Relaxed surfaces of AgHg2BS4 (Pmn21)

Miller indices refer to the conventional cell with roughly a = 7.9 Å, b = 6.7 Å, c = 6.5 Å. A slab's termination, or an adsorbate's site, needn't be the most stable one. Unless it was free, the lattice is the bulk crystal's, which may come from another functional.

A (212) slab (10 Ag, 10 B, 20 Hg and 40 S atoms), relaxed in r2SCAN+rVV10 with the first 37 atoms held:
80
Lattice="10.0621 0 0 -4.107 14.0634 0 0 0 27.9662" pbc="T T F"
S 2.086 2.355 11.374
Ag 0.945 13.123 11.507
B 7.996 5.864 11.636
Hg 6.441 2.321 11.83
Hg -0.734 9.326 11.759
S 1.732 8.728 12.145
S -0.451 5.245 12.501
S 8.478 1.163 12.782
S 3.01 12.418 12.877
S 6.764 6.39 13.023
B 2.965 2.048 13.069
Hg 4.297 5.685 13.127
Ag 5.976 8.824 13.122
S 3.446 0.179 13.152
Hg -2.697 12.744 13.197
S 4.58 3.083 13.313
S -2.021 10.256 13.689
Ag 0.945 6.961 13.822
B 3.889 13.765 13.95
Hg -0.734 3.164 14.074
Hg 2.334 10.222 14.144
S 1.732 2.566 14.46
S 5.504 13.147 14.815
S 4.371 9.065 15.097
S 3.01 6.256 15.192
S 6.764 0.228 15.338
Ag 5.976 2.662 15.437
B -1.142 9.949 15.384
Hg 0.19 13.587 15.442
Hg 7.365 6.581 15.512
S -0.66 8.08 15.467
S 0.473 10.984 15.628
S 8.041 4.094 16.004
Ag 0.945 0.799 16.137
B 3.889 7.603 16.265
Hg 5.221 11.065 16.389
Hg 2.334 4.06 16.459
Hg 0.204 0.188 7.957
S -2.476 10.457 7.991
S -1.683 13.372 7.967
S 8.227 1.339 8.072
S 0.912 4.375 8.275
S 3.254 12.398 8.419
B 7.103 0.085 8.778
S 2.418 8.279 8.895
Ag 0.314 6.835 8.973
Hg 1.161 10.256 9.112
Hg 8.84 4.055 9.163
B -2.077 11.859 9.171
Hg 6.353 9.13 9.533
Hg 3.115 0.934 9.703
S 5.763 0.874 9.751
S -0.483 11.538 10.244
S -1.687 7.354 10.412
S 7.02 4.56 10.569
S -3.406 12.309 10.551
B 2.971 8.093 10.747
Hg 4.019 11.739 10.707
Hg 1.429 4.916 10.8
S 3.54 6.27 10.808
S 4.53 9.206 11.102
Ag 0.246 0.593 11.22
S -2.195 10.678 16.816
S 5.458 6.822 17.128
Hg 0.712 7.16 17.317
S 4.249 2.738 17.366
Ag 2.132 10.621 17.406
S -1.157 13.962 17.499
Ag 6.734 8.768 17.581
B -1.07 3.793 17.703
S 2.881 8.168 17.8
Hg 8.138 0.096 17.861
S -0.427 2.011 17.956
S 0.561 4.795 18.016
B 4.203 1.037 18.184
Hg 5.759 4.433 18.216
S 3.994 11.832 18.416
S 7.963 4.442 19.23
S 5.34 0.482 19.414
Ag 6.948 2.219 19.603

A (212) slab (16 Ag, 16 B, 32 Hg and 64 S atoms), relaxed in r2SCAN+rVV10 with the first 38 atoms held:
128
Lattice="10.0621 0 0 -4.107 14.0634 0 0 0 34.9106" pbc="T T F"
S 4.371 9.065 15.097
S 3.01 6.256 15.192
S 6.764 0.228 15.338
Ag 5.976 2.662 15.437
B -1.142 9.949 15.384
Hg 0.19 13.587 15.442
Hg 7.365 6.581 15.512
S -0.66 8.08 15.467
S 0.473 10.984 15.628
S 8.041 4.094 16.004
Ag 0.945 0.799 16.137
B 3.889 7.603 16.265
Hg 5.221 11.065 16.389
Hg 2.334 4.06 16.459
S -2.374 10.467 16.775
S 5.504 6.985 17.13
S 4.371 2.903 17.412
S 3.01 0.094 17.506
B 8.92 3.787 17.699
S 2.657 8.129 17.653
Hg 7.365 0.419 17.827
S 9.402 1.918 17.781
Hg 0.19 7.425 17.756
Ag 1.869 10.563 17.751
S 0.473 4.822 17.943
S 3.934 11.995 18.319
Ag 6.9 8.7 18.451
B 3.889 1.441 18.58
Hg 5.221 4.903 18.704
Hg -1.773 11.961 18.774
S 7.688 4.305 19.09
S 5.504 0.822 19.445
S 0.264 10.804 19.726
S -1.097 7.995 19.821
S 2.657 1.967 19.968
B 4.813 11.688 20.013
Hg 0.19 1.262 20.071
Ag 1.869 4.401 20.066
Hg 0.329 0.249 7.926
S 8.324 1.368 7.853
S -1.567 13.429 8.035
S -2.328 10.505 8.098
S 0.933 4.411 8.182
S 3.39 12.465 8.439
B 7.233 0.166 8.711
Ag 0.358 6.867 8.931
S 2.423 8.378 8.855
Hg 8.884 3.965 9.098
Hg 1.055 10.245 9.303
B -1.967 11.95 9.28
Hg 6.216 9.408 9.508
Hg 3.367 0.971 9.744
S 5.968 1.05 9.697
S -1.735 7.288 10.29
S -0.459 11.643 10.446
S 7.071 4.509 10.513
S -3.437 12.428 10.511
Hg 1.556 4.892 10.647
S 3.631 6.307 10.723
B 3.004 8.115 10.692
Hg 3.835 11.822 10.76
Ag 0.268 0.74 11.204
S 4.522 9.255 11.158
S 2.176 2.384 11.347
B 8.026 5.839 11.552
Ag 1.087 13.521 11.554
Hg -1.029 9.048 11.823
Hg 6.495 2.493 12.017
S 1.67 8.7 11.995
S -0.35 5.269 12.359
S 8.481 1.205 12.784
S 6.821 6.261 13.004
S 2.94 12.425 12.952
Hg -2.793 12.674 13.04
B 2.976 2.049 13.094
Hg 4.212 5.827 13.083
S 3.394 0.169 13.164
Ag 6.011 8.646 13.229
S 4.535 3.132 13.363
S -2.037 10.26 13.694
Ag 0.939 7.012 13.799
B 3.891 13.784 13.949
Hg -0.677 3.362 14.055
Hg 2.226 10.011 14.147
S 1.711 2.551 14.444
S 5.516 13.151 14.771
Hg 3.317 8.557 20.247
S 5.391 9.856 20.156
S -3.649 12.751 20.241
S 3.827 5.902 20.548
Ag 6.898 2.565 20.753
B -0.203 9.343 20.927
Hg -1.128 5.716 20.956
Hg 1.133 12.781 21.028
S 3.56 12.078 21.423
S 1.38 8.633 21.744
S 8.98 1.874 22.101
S 6.513 6.352 22.05
S 5.034 3.565 22.193
B 4.782 5.498 22.164
S 0.568 4.597 22.282
S -1.361 9.899 22.355
Ag -2.472 12.191 22.432
Hg 3.117 1.715 22.468
Hg 6.428 8.821 22.605
S -0.184 13.468 23.025
Ag 2.731 10.328 23.217
Hg 3.752 13.824 23.186
B -0.18 3.13 23.28
Hg 6.666 3.234 23.905
S 4.045 6.098 23.855
Ag 8.112 6.181 23.939
Hg 1.704 6.754 24.044
S 1.322 2.26 24.169
Ag 2.853 4.076 24.414
S 4.815 9.438 24.377
S 5.819 12.379 24.355
B 0.803 13.443 24.74
S 8.817 3.671 24.79
Hg 0.037 9.769 24.752
S 6.376 0.591 24.878
B 6.028 10.657 25.045
S 1.527 11.681 25.079
S -0.251 7.404 25.237
Hg -2.525 13.772 25.231
S -2.835 10.045 26.202
S -0.337 14.053 26.2
Ag -1.16 11.707 26.551
